Relaxed point defects in AlGa2InO6 (Pna21)

Each is one defect in a periodic cell, named by the atoms that it adds and removes. Nearby atoms may have rearranged, and its site needn't be the most stable one. Unless it was free, the lattice is the bulk crystal's, which may come from another functional.

One interstitial Ga atom (Al8Ga17In8O48, charge +1), loosely relaxed in r2SCAN:
81
Lattice="5.1983 8.6837 0 5.1983 -8.6837 0 5.1983 0 -9.5792" pbc="T T T"
Al 13.815 -1.487 -9.575
Al 11.219 5.73 -9.554
Al 8.611 -1.507 -9.512
O 12.858 -2.934 -8.615
O 10.235 7.048 -8.555
O 7.705 -2.815 -8.524
O 10.302 -1.668 -8.507
O 10.298 -4.267 -8.341
O 12.843 -0.268 -8.336
O 7.709 -0.17 -8.31
O 10.286 4.519 -8.318
O 10.152 -7.355 -8.183
O 10.232 1.541 -8.189
O 12.839 2.76 -8.192
O 7.56 2.901 -8.12
Ga 10.903 -5.864 -7.566
Ga 13.635 1.235 -7.568
Ga 8.541 1.334 -7.573
Ga 11.137 3.033 -7.598
Ga 7.537 4.584 -7.155
Ga 9.596 -3.047 -6.957
Ga 9.861 5.915 -6.962
Ga 7.162 -1.216 -6.779
Ga 12.152 -1.209 -6.793
O 11.467 -2.915 -6.247
O 8.712 7.164 -6.17
O 6.224 -2.636 -6.062
O 8.855 -1.55 -6.119
O 8.868 4.403 -5.869
O 8.942 -4.396 -5.799
O 6.354 0.152 -5.79
O 11.479 0.156 -5.778
O 8.617 -7.185 -5.733
O 8.644 1.561 -5.729
O 6.035 2.909 -5.734
O 11.199 2.922 -5.743
In 7.098 -4.053 -4.813
In 4.493 -0.238 -4.824
In 9.667 -0.215 -4.756
Al 6.964 -7.185 -4.724
Al 6.971 1.501 -4.728
Al 4.34 2.914 -4.719
Al 9.554 2.949 -4.743
In 6.976 4.675 -4.47
O 7.871 -5.863 -3.726
O 5.311 1.594 -3.73
O 10.512 1.621 -3.705
O 7.889 2.849 -3.732
O 5.247 -4.486 -3.575
O 10.646 -1.653 -3.552
O 7.954 -2.689 -3.474
O 2.667 0.223 -3.522
O 7.902 0.247 -3.511
O 5.37 -1.489 -3.404
O 5.186 4.131 -3.442
O 8.044 6.036 -3.418
Ga 4.513 -2.979 -2.788
Ga 9.609 -2.975 -2.816
Ga 7.051 -1.255 -2.786
Ga 7.051 7.419 -2.763
Ga 5.971 -5.709 -2.164
Ga 3.388 1.224 -2.06
Ga 6.001 2.941 -2.077
Ga 8.609 1.277 -2.023
O 4.339 -5.998 -1.289
O 1.747 1.635 -1.253
O 6.934 1.55 -1.274
O 4.379 2.556 -1.267
O 6.653 -4.255 -1.144
O 9.307 -0.187 -1.075
O 6.671 4.4 -1.066
O 4.336 -2.917 -0.955
O 4.062 -0.198 -1.021
O 4.33 5.767 -0.981
O 1.72 -1.509 -0.935
O 6.95 -1.515 -0.944
In 3.297 3.96 -0.289
In 3.29 -4.669 -0.075
In 0.726 0.236 -0.08
Al 5.98 -2.943 -0.044
In 5.868 0.246 -0.041

One interstitial Ga atom (Al8Ga17In8O48, charge +2, atomic moments summing to 0.8 μB), loosely relaxed in r2SCAN:
81
Lattice="5.1983 8.6837 0 5.1983 -8.6837 0 5.1983 0 -9.5792" pbc="T T T"
Al 13.812 -1.494 -9.573
Al 11.221 5.722 -9.556
Al 8.613 -1.512 -9.514
O 12.874 -2.963 -8.617
O 7.72 -2.827 -8.527
O 10.307 -1.679 -8.505
O 10.24 7.047 -8.548
O 10.307 -4.267 -8.346
O 12.839 -0.282 -8.322
O 7.706 -0.169 -8.293
O 10.28 4.518 -8.312
O 10.147 -7.357 -8.189
O 10.217 1.558 -8.206
O 12.834 2.741 -8.207
O 7.549 2.905 -8.12
Ga 10.887 -5.868 -7.576
Ga 13.633 1.225 -7.57
Ga 8.541 1.339 -7.573
Ga 11.141 3.034 -7.6
Ga 7.547 4.576 -7.159
Ga 9.592 -3.041 -6.971
Ga 9.872 5.924 -6.969
Ga 7.172 -1.207 -6.753
Ga 12.172 -1.214 -6.769
O 11.48 -2.929 -6.26
O 8.723 7.157 -6.154
O 6.228 -2.631 -6.062
O 8.868 -1.548 -6.113
O 8.86 4.41 -5.873
O 8.938 -4.391 -5.812
O 11.482 0.148 -5.766
O 6.354 0.163 -5.786
O 6.05 2.934 -5.757
O 11.195 2.924 -5.752
O 8.622 -7.188 -5.736
O 8.643 1.559 -5.733
In 7.096 -4.052 -4.816
In 4.497 -0.229 -4.818
Al 6.967 -7.18 -4.723
In 9.665 -0.204 -4.749
Al 6.972 1.513 -4.729
Al 4.337 2.928 -4.725
Al 9.557 2.953 -4.743
In 6.98 4.674 -4.476
O 7.864 -5.856 -3.733
O 5.318 1.617 -3.742
O 10.511 1.63 -3.704
O 7.88 2.862 -3.743
O 5.249 -4.48 -3.581
O 7.944 -2.693 -3.459
O 10.638 -1.633 -3.533
O 2.68 0.223 -3.514
O 7.91 0.247 -3.507
O 5.195 4.15 -3.454
O 5.363 -1.478 -3.394
O 8.035 6.034 -3.416
Ga 4.509 -2.978 -2.797
Ga 9.606 -2.971 -2.817
Ga 7.048 -1.251 -2.78
Ga 7.052 7.421 -2.761
Ga 5.971 -5.718 -2.175
Ga 5.997 2.934 -2.088
Ga 3.382 1.22 -2.039
Ga 8.604 1.264 -2.006
O 4.329 -5.995 -1.308
O 6.914 1.529 -1.289
O 4.364 2.577 -1.287
O 1.735 1.622 -1.248
O 6.65 -4.272 -1.14
O 9.303 -0.187 -1.054
O 6.666 4.387 -1.061
O 4.334 -2.917 -0.965
O 4.065 -0.19 -1
O 4.333 5.771 -0.981
O 1.725 -1.512 -0.934
O 6.95 -1.523 -0.939
In 3.3 3.971 -0.298
In 3.289 -4.672 -0.079
Al 5.974 -2.955 -0.055
In 0.729 0.222 -0.069
In 5.874 0.237 -0.024

One interstitial Al atom (Al9Ga16In8O48, charge +3), loosely relaxed in r2SCAN:
81
Lattice="5.1983 8.6837 0 5.1983 -8.6837 0 5.1983 0 -9.5792" pbc="T T T"
In 8.525 -4.592 -9.573
Al 8.585 -1.377 -9.569
Al 13.792 -1.345 -9.554
In 8.433 4.336 -9.556
Al 11.15 -2.836 -9.533
Al 11.209 5.886 -9.482
Al 8.476 1.516 -9.412
O 10.319 7.253 -8.563
O 7.655 -2.621 -8.462
O 12.781 -2.64 -8.518
O 10.258 -1.346 -8.525
O 7.878 0.009 -8.4
O 10.091 1.541 -8.356
O 7.697 2.78 -8.382
O 10.226 -7.046 -8.267
O 10.296 -4.108 -8.267
O 12.902 -0.124 -8.331
O 10.251 4.601 -8.264
O 12.743 2.807 -8.24
Ga 8.54 -7.301 -7.631
Ga 6.058 3.012 -7.622
Ga 11.031 3.022 -7.638
Ga 9.511 0.186 -7.14
Ga 6.954 -1.309 -6.996
Ga 12.215 -1.404 -6.939
Ga 9.6 -3.081 -6.755
Ga 9.625 5.578 -6.708
O 8.783 -1.427 -6.24
O 11.293 -2.789 -6.068
O 6.12 -2.721 -6.07
O 8.659 7.029 -6.119
O 11.232 0.05 -6.027
O 6.287 0.061 -5.877
O 8.545 -7.253 -5.793
O 8.764 1.305 -5.756
O 11.203 2.812 -5.797
O 8.873 4.169 -5.78
O 8.872 -4.442 -5.743
O 6.026 2.809 -5.742
In 4.471 -0.333 -4.902
Al 7.059 1.374 -4.897
In 7.017 -4.11 -4.815
Al 12.085 1.38 -4.841
Al 4.33 2.839 -4.779
Al 9.563 2.796 -4.784
In 7.048 4.547 -4.777
In 9.607 -0.342 -4.475
O 7.926 2.664 -3.793
O 7.836 -5.979 -3.727
O 2.585 0.075 -3.662
O 5.036 1.471 -3.703
O 10.527 1.506 -3.708
O 5.308 -4.583 -3.526
O 7.953 -2.745 -3.502
O 7.756 0.164 -3.515
O 10.604 -1.717 -3.407
O 5.244 -1.587 -3.389
O 5.228 4.063 -3.429
O 7.93 5.757 -3.338
Ga 4.441 -3.119 -2.768
Ga 9.582 -3.084 -2.778
Ga 6.952 -1.358 -2.834
Ga 7.087 7.282 -2.798
Ga 3.481 1.37 -2.484
Ga 8.494 1.465 -2.172
Ga 6.033 -5.668 -2.05
Ga 5.857 3.163 -1.871
O 6.844 1.73 -1.359
O 4.314 -5.895 -1.324
O 1.872 1.602 -1.215
O 9.17 -0.009 -1.119
O 4.155 2.731 -1.12
O 6.62 -4.174 -1.041
O 6.912 -1.455 -0.991
O 1.757 -1.39 -0.962
O 4.03 0.156 -0.971
O 4.306 -2.788 -0.913
O 6.659 4.523 -0.91
O 4.327 5.898 -0.943
In 6.043 0.301 -0.15
In 0.577 0.312 -0.136

One interstitial In atom (Al8Ga16In9O48, charge +3), loosely relaxed in r2SCAN:
81
Lattice="5.1983 8.6837 0 5.1983 -8.6837 0 5.1983 0 -9.5792" pbc="T T T"
Al 11.204 -2.945 -9.558
Al 11.193 5.655 -9.558
Al 8.631 -1.563 -9.485
Al 13.758 -1.525 -9.526
In 11.009 -5.943 -9.279
O 7.715 -2.926 -8.58
O 12.877 -3.017 -8.514
O 10.278 -1.67 -8.489
O 10.194 6.933 -8.53
O 10.479 -4.203 -8.279
O 7.687 -0.268 -8.282
O 12.868 -0.286 -8.274
O 12.894 2.686 -8.28
O 10.332 4.439 -8.337
O 10.304 -7.471 -8.152
O 10.223 1.497 -8.226
O 7.675 2.828 -8.241
Ga 8.591 -7.448 -7.585
Ga 8.525 1.272 -7.615
Ga 11.192 2.947 -7.648
Ga 7.024 4.217 -7.087
Ga 9.6 -3.042 -6.944
Ga 9.672 5.744 -6.942
Ga 12.217 -1.27 -6.738
Ga 7.062 -1.24 -6.721
O 11.425 -2.896 -6.176
O 6.106 -2.689 -6.123
O 8.762 -1.61 -6.088
O 8.736 7.138 -6.097
O 8.69 4.313 -5.988
O 8.905 -4.408 -5.85
O 11.489 0.101 -5.756
O 8.647 1.511 -5.783
O 11.182 2.909 -5.808
O 6.198 3.04 -5.763
O 8.63 -7.161 -5.726
O 6.33 0.141 -5.746
In 7.086 -4.031 -4.897
Al 4.476 2.95 -4.904
Al 6.955 -7.195 -4.779
In 4.488 -0.225 -4.793
In 9.65 -0.241 -4.8
Al 6.994 1.538 -4.796
Al 9.522 2.947 -4.842
In 7.027 4.649 -4.429
O 10.478 1.623 -3.758
O 5.349 1.665 -3.802
O 7.669 -5.842 -3.69
O 5.218 -4.435 -3.669
O 7.95 2.809 -3.72
O 10.578 -1.611 -3.489
O 2.67 0.235 -3.484
O 7.929 0.214 -3.525
O 5.163 4.15 -3.507
O 7.88 -2.758 -3.419
O 8.044 6.033 -3.402
O 5.356 -1.436 -3.342
Ga 4.529 -2.963 -2.796
Ga 9.572 -3.003 -2.836
Ga 7.063 -1.253 -2.776
Ga 7.023 7.407 -2.794
Ga 6.1 -5.738 -2.489
Ga 5.877 2.836 -2.176
Ga 8.594 1.288 -2.061
Ga 3.29 1.145 -1.934
O 4.374 -5.944 -1.336
O 6.891 1.517 -1.327
O 4.247 2.567 -1.343
O 6.763 -7.193 -1.241
O 6.545 4.326 -1.143
O 6.673 -4.441 -1.035
O 4.377 -2.98 -0.957
O 1.753 -1.616 -0.967
O 4.06 -0.221 -0.955
O 9.216 -0.176 -1.027
O 4.321 5.783 -0.997
O 6.933 -1.575 -0.923
In 3.145 -4.642 -0.18
In 3.457 4.028 -0.168
In 0.662 -0.089 -0.024
In 5.913 0.204 -0.01

One interstitial In atom (Al8Ga16In9O48, charge +1), loosely relaxed in r2SCAN:
81
Lattice="5.1983 8.6837 0 5.1983 -8.6837 0 5.1983 0 -9.5792" pbc="T T T"
Al 13.841 -1.413 -9.571
Al 8.648 -1.524 -9.506
In 6.018 0.325 -9.532
Al 11.251 5.767 -9.527
O 7.768 -2.871 -8.548
O 12.782 -2.558 -8.538
O 10.298 -1.66 -8.511
O 7.157 2.117 -8.5
O 10.282 7.108 -8.527
O 12.763 -0.129 -8.394
O 10.313 -4.31 -8.324
O 7.817 -0.349 -8.255
O 10.179 1.625 -8.251
O 9.957 -7.4 -8.166
O 12.786 2.817 -8.197
O 10.424 4.638 -8.224
Ga 10.839 -5.968 -7.593
Ga 8.517 1.257 -7.611
Ga 11.109 3.071 -7.575
Ga 13.493 1.287 -7.521
In 7.702 4.339 -7.347
Ga 12.183 -1.294 -6.952
Ga 9.66 -3.074 -6.949
Ga 9.899 5.98 -6.925
Ga 7.223 -1.256 -6.721
O 11.476 -2.924 -6.234
O 8.723 7.204 -6.189
O 8.899 -1.613 -6.051
O 6.249 -2.617 -5.993
O 11.537 0.113 -5.853
O 8.949 -4.413 -5.807
O 6.391 0.151 -5.803
O 8.652 1.583 -5.779
O 6.065 2.916 -5.782
O 8.62 -7.166 -5.717
O 11.225 2.919 -5.736
O 8.971 4.48 -5.682
In 4.508 -0.212 -4.868
In 7.13 -4.073 -4.798
In 9.733 -0.207 -4.796
Al 7.001 1.519 -4.753
Al 6.971 -7.212 -4.731
Al 4.365 2.929 -4.727
Al 9.581 2.964 -4.72
In 7.026 4.727 -4.544
O 5.335 1.602 -3.772
O 10.488 1.59 -3.767
O 7.869 2.879 -3.757
O 7.895 -5.88 -3.728
O 2.707 0.18 -3.57
O 5.312 -4.495 -3.515
O 10.634 -1.613 -3.488
O 7.952 0.257 -3.537
O 5.242 4.177 -3.484
O 7.968 -2.716 -3.436
O 5.371 -1.481 -3.449
O 8.016 6.02 -3.342
Ga 7.064 -1.234 -2.853
Ga 4.52 -2.967 -2.809
Ga 9.629 -2.973 -2.765
Ga 7.049 7.446 -2.72
Ga 6.007 -5.653 -2.094
Ga 3.397 1.243 -2.127
Ga 6.06 2.983 -2.128
Ga 8.669 1.253 -2.008
O 6.878 -7.168 -1.472
O 4.393 2.594 -1.38
O 4.341 -5.961 -1.308
O 6.962 1.571 -1.334
O 6.732 -4.235 -1.076
O 6.674 4.413 -1.055
O 4.403 -2.901 -0.974
O 6.957 -1.423 -1.021
O 4.054 -0.154 -1.014
O 9.402 -0.155 -1.048
O 1.742 -1.476 -0.901
O 4.329 5.757 -0.928
In 3.355 3.862 -0.2
In 3.307 -4.647 -0.064
Al 6.053 -2.853 -0.066
In 5.865 0.311 -0.085

One interstitial In atom (Al8Ga16In9O48, charge +2, atomic moments summing to 0.8 μB), loosely relaxed in r2SCAN:
81
Lattice="5.1983 8.6837 0 5.1983 -8.6837 0 5.1983 0 -9.5792" pbc="T T T"
Al 11.229 5.698 -9.573
Al 8.619 -1.542 -9.522
O 12.867 -2.91 -8.698
O 7.729 -2.882 -8.564
O 10.251 7.018 -8.552
O 10.289 -1.697 -8.525
O 10.354 -4.277 -8.331
O 12.823 -0.287 -8.326
O 7.719 -0.227 -8.3
O 7.527 2.71 -8.276
O 10.263 4.494 -8.307
O 10.109 -7.421 -8.21
O 10.251 1.534 -8.209
O 12.84 2.735 -8.225
Ga 10.881 -5.941 -7.652
Ga 13.606 1.217 -7.571
Ga 8.571 1.281 -7.603
Ga 11.153 3.022 -7.6
In 7.535 4.477 -7.107
Ga 9.605 -3.018 -6.971
Ga 9.894 5.927 -6.956
Ga 12.187 -1.194 -6.755
Ga 7.177 -1.188 -6.734
O 11.411 -2.812 -6.162
O 8.738 7.172 -6.158
O 6.261 -2.626 -6.072
O 8.873 -1.519 -6.112
O 8.653 -7.166 -5.75
O 8.943 -4.374 -5.831
O 6.367 0.195 -5.801
O 11.516 0.191 -5.773
O 8.67 1.591 -5.763
O 11.246 2.93 -5.752
O 6.092 2.957 -5.832
O 9.013 4.462 -5.721
In 7.118 -4.043 -4.811
In 4.513 -0.197 -4.831
In 9.702 -0.18 -4.764
Al 7.011 1.544 -4.759
Al 4.36 2.96 -4.753
Al 7 -7.148 -4.727
Al 9.605 2.975 -4.726
In 7.013 4.724 -4.406
O 5.365 1.663 -3.782
O 7.891 2.883 -3.752
O 7.903 -5.838 -3.739
O 10.532 1.644 -3.709
O 5.303 -4.477 -3.545
O 7.959 -2.677 -3.468
O 10.646 -1.577 -3.497
O 2.713 0.244 -3.534
O 7.946 0.268 -3.534
O 5.207 4.175 -3.478
O 5.387 -1.456 -3.429
O 8.067 6.088 -3.384
Ga 4.549 -2.958 -2.813
Ga 9.624 -2.949 -2.832
Ga 7.07 -1.22 -2.812
Ga 7.07 7.47 -2.749
Ga 5.975 -5.727 -2.158
Ga 6.006 2.908 -2.13
Ga 3.374 1.221 -2.032
Ga 8.615 1.25 -1.995
O 4.327 -6.002 -1.301
O 6.912 1.503 -1.316
O 1.702 1.56 -1.292
O 4.372 2.57 -1.312
O 6.668 -4.295 -1.136
O 9.307 -0.204 -1.055
O 6.666 4.358 -1.084
O 4.359 -2.93 -0.985
O 6.941 -1.504 -0.982
O 4.054 -0.198 -1.007
O 4.357 5.764 -0.999
O 1.737 -1.533 -0.937
In 3.327 3.97 -0.317
In 3.295 -4.67 -0.086
Al 5.992 -2.952 -0.077
In 0.737 0.178 -0.063
Al 8.607 -1.509 -0.005
In 5.875 0.221 -0.045

O in place of one Ga atom (Al8Ga15In8O49, charge +1), loosely relaxed in r2SCAN:
80
Lattice="5.1983 8.6837 0 5.1983 -8.6837 0 5.1983 0 -9.5792" pbc="T T T"
Al 11.255 -2.868 -9.537
Al 13.847 -1.347 -9.544
In 11.094 0.242 -9.524
In 8.526 4.143 -9.54
Al 11.187 5.881 -9.505
O 7.688 -2.822 -8.655
O 10.325 7.242 -8.597
O 12.905 -2.713 -8.533
O 10.291 -1.568 -8.538
O 10.356 -4.16 -8.289
O 7.706 -0.186 -8.345
O 12.892 -0.147 -8.314
O 12.841 2.759 -8.269
O 10.268 4.556 -8.278
O 10.267 -7.095 -8.219
O 10.236 1.609 -8.223
O 7.662 2.804 -8.187
Ga 8.573 -7.359 -7.591
Ga 8.552 1.303 -7.602
Ga 11.18 3.057 -7.597
Ga 5.978 3.022 -7.522
Ga 12.174 -1.353 -6.881
Ga 6.936 -1.266 -6.901
Ga 9.618 -3.079 -6.821
Ga 9.534 5.591 -6.79
O 6.059 -2.741 -6.171
O 8.624 -1.659 -6.156
O 11.297 -2.795 -6.08
O 8.666 7.074 -6.147
O 8.828 -4.516 -5.898
O 8.578 -7.223 -5.757
O 6.28 0.089 -5.796
O 11.445 0.06 -5.846
O 8.626 1.414 -5.769
O 11.209 2.853 -5.753
O 8.823 4.222 -5.754
O 6.007 2.797 -5.675
In 7.055 -4.034 -4.871
In 4.432 -0.311 -4.874
In 9.62 -0.343 -4.878
Al 12.123 1.396 -4.777
Al 9.552 2.866 -4.777
Al 6.939 1.412 -4.708
Al 4.313 2.905 -4.709
In 6.982 4.537 -4.684
O 7.815 -5.924 -3.706
O 5.064 1.445 -3.694
O 10.416 1.505 -3.731
O 7.97 2.683 -3.733
O 5.131 4.198 -3.653
O 5.317 -4.54 -3.554
O 2.618 0.129 -3.593
O 5.309 -1.595 -3.455
O 7.809 0.185 -3.501
O 7.896 -2.778 -3.424
O 10.474 -1.546 -3.4
O 7.915 5.855 -3.375
Ga 4.432 -3.074 -2.82
Ga 9.599 -3.064 -2.822
Ga 6.984 -1.32 -2.802
Ga 6.991 7.347 -2.845
Ga 3.595 1.24 -2.304
Ga 8.795 1.433 -2.333
Ga 6.189 -5.611 -2.141
O 6.008 2.915 -1.63
O 4.469 -5.923 -1.344
O 1.984 1.7 -1.323
O 6.799 1.864 -1.225
O 4.685 2.711 -1.195
O 4.156 -0.082 -1.06
O 6.774 -4.2 -1.025
O 4.405 -2.887 -0.974
O 1.761 -1.423 -1.001
O 6.963 -1.396 -0.956
O 9.247 0.056 -1.048
O 4.377 5.811 -0.963
O 6.746 4.419 -0.844
In 0.762 0.394 -0.145
In 3.464 -4.666 -0.02
Al 3.434 -1.448 -0.013

O in place of one Ga atom (Al8Ga15In8O49, charge -1), loosely relaxed in r2SCAN:
80
Lattice="5.1983 8.6837 0 5.1983 -8.6837 0 5.1983 0 -9.5792" pbc="T T T"
Al 13.835 -1.38 -9.56
Al 11.21 -2.82 -9.464
Al 8.574 -1.368 -9.544
Al 11.202 5.862 -9.533
O 10.303 7.215 -8.6
O 12.915 -2.715 -8.542
O 7.575 -2.642 -8.48
O 12.954 -0.094 -8.402
O 10.551 -1.421 -8.332
O 7.736 -0.124 -8.337
O 10.283 4.569 -8.313
O 10.276 -7.091 -8.213
O 10.308 -4.132 -8.18
O 10.259 1.648 -8.246
O 7.668 2.819 -8.185
O 12.881 2.901 -8.231
Ga 8.554 -7.3 -7.659
Ga 8.586 1.342 -7.592
Ga 5.981 3.038 -7.561
Ga 11.185 3.092 -7.599
Ga 7.025 -1.408 -6.956
Ga 12.117 -1.345 -7.006
Ga 9.592 5.613 -6.809
Ga 9.665 -3.123 -6.681
O 8.654 7.072 -6.219
O 6.107 -2.823 -6.129
O 8.703 -1.657 -6.115
O 11.369 -2.814 -6.007
O 8.631 -7.221 -5.816
O 6.309 -0.008 -5.843
O 11.527 0.033 -5.837
O 8.615 1.413 -5.757
O 11.268 2.789 -5.779
O 8.941 4.164 -5.799
O 8.882 -4.475 -5.691
O 6.05 2.824 -5.723
In 4.414 -0.279 -4.964
In 9.682 -0.334 -4.857
In 6.998 -4.129 -4.751
Al 6.952 1.346 -4.755
Al 12.151 1.39 -4.77
In 7.159 4.523 -4.781
Al 4.375 2.823 -4.728
Al 9.627 2.831 -4.699
O 10.439 1.382 -3.793
O 5.271 1.471 -3.783
O 7.976 -6.014 -3.734
O 5.255 -1.756 -3.664
O 7.913 2.685 -3.723
O 5.377 -4.729 -3.567
O 2.704 0.169 -3.557
O 8.182 6.089 -3.56
O 10.608 -1.668 -3.477
O 7.802 0.082 -3.541
O 5.36 4.132 -3.495
O 7.933 -2.824 -3.394
Ga 9.637 -3.062 -2.804
O 4.19 -2.44 -2.81
Ga 6.929 -1.404 -2.815
Ga 7.051 7.415 -2.815
Ga 8.578 1.322 -2.155
Ga 3.363 1.403 -2.152
Ga 5.905 -5.513 -1.989
Ga 6.001 3.081 -1.998
O 6.871 -7.003 -1.363
O 4.262 -5.963 -1.258
O 6.901 1.626 -1.34
O 4.291 2.81 -1.321
O 9.298 -0.085 -1.115
O 1.745 -1.423 -1.001
O 6.912 -1.435 -0.986
O 4.069 -0.006 -1.014
O 6.699 4.522 -1.014
O 4.342 5.831 -0.971
O 6.649 -4.202 -0.903
O 4.348 -2.743 -0.613
In 3.372 -4.496 -0.077
In 0.707 0.34 -0.088
In 5.918 0.318 -0.051
In 3.309 4.112 -0.018

O in place of one Ga atom (Al8Ga15In8O49, charge -3), loosely relaxed in r2SCAN:
80
Lattice="5.1983 8.6837 0 5.1983 -8.6837 0 5.1983 0 -9.5792" pbc="T T T"
Al 11.196 -2.825 -9.512
Al 8.599 -1.389 -9.516
Al 13.837 -1.383 -9.548
Al 11.211 5.859 -9.489
O 10.323 7.229 -8.586
O 12.903 -2.728 -8.539
O 7.624 -2.664 -8.396
O 10.511 -1.424 -8.379
O 12.949 -0.101 -8.393
O 10.311 -7.121 -8.252
O 10.298 -4.15 -8.255
O 7.731 -0.131 -8.318
O 10.29 1.651 -8.272
O 7.69 2.828 -8.214
O 12.938 2.884 -8.247
O 10.271 4.602 -8.221
Ga 8.596 -7.322 -7.661
Ga 8.611 1.344 -7.625
Ga 5.988 3.036 -7.61
Ga 11.232 3.091 -7.637
Ga 12.084 -1.346 -7.033
Ga 7.014 -1.362 -6.919
Ga 9.587 -3.114 -6.784
Ga 9.586 5.6 -6.723
O 8.605 7.055 -6.199
O 11.283 -2.797 -6.081
O 8.69 -1.648 -6.089
O 6.064 -2.714 -5.987
O 6.276 0.043 -5.868
O 11.517 0.054 -5.889
O 8.648 -7.249 -5.815
O 8.855 -4.491 -5.766
O 8.63 1.393 -5.795
O 11.275 2.814 -5.807
O 6.058 2.86 -5.766
O 8.908 4.149 -5.792
In 4.418 -0.327 -4.914
In 9.73 -0.354 -4.821
Al 6.965 1.349 -4.767
Al 12.15 1.363 -4.768
In 7.101 4.56 -4.818
In 7.032 -4.132 -4.743
Al 4.363 2.841 -4.738
Al 9.622 2.845 -4.703
O 7.939 -6.029 -3.758
O 10.465 1.425 -3.823
O 5.302 1.546 -3.81
O 7.954 2.598 -3.748
O 5.388 -4.688 -3.585
O 7.871 0.061 -3.564
O 2.664 0.139 -3.546
O 5.177 4.084 -3.511
O 8.019 -2.842 -3.381
O 4.197 -2.066 -3.373
O 10.717 -1.513 -3.394
O 5.312 -1.056 -3.169
O 7.455 5.304 -3.02
Ga 9.801 -2.961 -2.83
Ga 7.048 -1.427 -2.783
Ga 7.456 7.091 -2.833
Ga 8.574 1.338 -2.21
Ga 3.337 1.353 -2.163
Ga 5.958 3.099 -2.054
Ga 5.926 -5.505 -2.028
O 6.872 -6.98 -1.356
O 6.897 1.641 -1.388
O 4.285 -5.969 -1.297
O 4.271 2.753 -1.314
O 9.27 -0.06 -1.094
O 1.798 -1.482 -0.968
O 4.371 5.845 -0.964
O 6.673 -4.195 -0.937
O 6.974 -1.444 -0.946
O 4.018 0.027 -0.933
O 6.554 4.349 -0.756
O 4.343 -2.737 -0.698
In 3.355 -4.495 -0.193
In 0.736 0.291 -0.165
In 5.926 0.326 -0.112
In 3.343 4.125 -0.045

O in place of one Ga atom (Al8Ga15In8O49, charge -5), loosely relaxed in r2SCAN:
80
Lattice="5.1983 8.6837 0 5.1983 -8.6837 0 5.1983 0 -9.5792" pbc="T T T"
Al 8.672 -1.345 -9.515
Al 11.211 5.906 -9.396
O 10.345 7.344 -8.685
O 12.843 -2.649 -8.593
O 10.43 -1.384 -8.49
O 7.634 -2.578 -8.369
O 12.935 -0.06 -8.432
O 10.335 -4.114 -8.255
O 7.783 -0.072 -8.33
O 10.325 1.738 -8.319
O 10.348 -7.077 -8.25
O 7.696 2.863 -8.211
O 13.052 2.84 -8.145
O 10.147 4.706 -8.1
Ga 11.295 3.214 -7.753
Ga 8.662 -7.387 -7.596
Ga 8.664 1.396 -7.641
Ga 6.014 3.074 -7.552
Ga 12.221 -1.399 -7.013
Ga 7.061 -1.332 -6.898
Ga 9.661 -3.13 -6.727
Ga 9.612 5.577 -6.519
O 8.843 7.219 -6.489
O 11.384 -2.856 -6.095
O 8.751 -1.656 -6.089
O 6.162 -2.771 -6.014
O 6.288 0.005 -5.858
O 11.56 -0.006 -5.9
O 11.284 2.839 -5.886
O 8.665 -7.334 -5.772
O 8.875 -4.544 -5.829
O 8.668 1.388 -5.815
O 8.851 4.112 -5.754
O 6.085 2.819 -5.735
Al 6.998 -7.353 -4.78
In 9.747 -0.344 -4.829
Al 6.927 1.325 -4.769
Al 4.375 2.742 -4.775
Al 9.669 2.812 -4.771
In 7.089 -4.137 -4.715
In 4.399 -0.561 -4.697
In 7.165 4.609 -4.561
O 8.25 6.361 -4.153
O 10.514 1.415 -3.886
O 7.925 -6.023 -3.795
O 5.255 1.389 -3.832
O 7.982 2.608 -3.766
O 5.385 -4.712 -3.615
O 7.923 0.103 -3.578
O 5.085 3.964 -3.625
O 2.649 0.173 -3.454
O 8.11 -2.854 -3.379
O 10.652 -1.537 -3.391
O 5.42 -1.639 -3.346
Ga 7.068 -1.415 -2.866
Ga 9.866 -3.08 -2.818
Ga 7.268 7.049 -2.819
O 6.816 5.036 -2.467
Ga 3.403 1.414 -2.191
Ga 8.549 1.399 -2.224
Ga 5.933 -5.456 -2.036
Ga 6.031 3.36 -1.911
O 6.886 1.761 -1.417
O 6.916 -6.901 -1.347
O 4.283 -5.908 -1.312
O 4.282 2.875 -1.33
O 9.289 0.027 -1.119
O 6.675 -4.135 -0.967
O 1.848 -1.443 -0.962
O 7.011 -1.371 -1.002
O 4.088 0.072 -0.982
O 4.418 5.848 -0.948
O 4.298 -2.759 -0.761
In 0.776 0.352 -0.182
O 6.503 4.195 -0.215
In 3.39 -4.503 -0.07
In 5.971 0.392 -0.136
Al 5.982 -2.742 -0.014
Al 8.66 -1.323 -0.005
In 3.327 4.197 -0.004
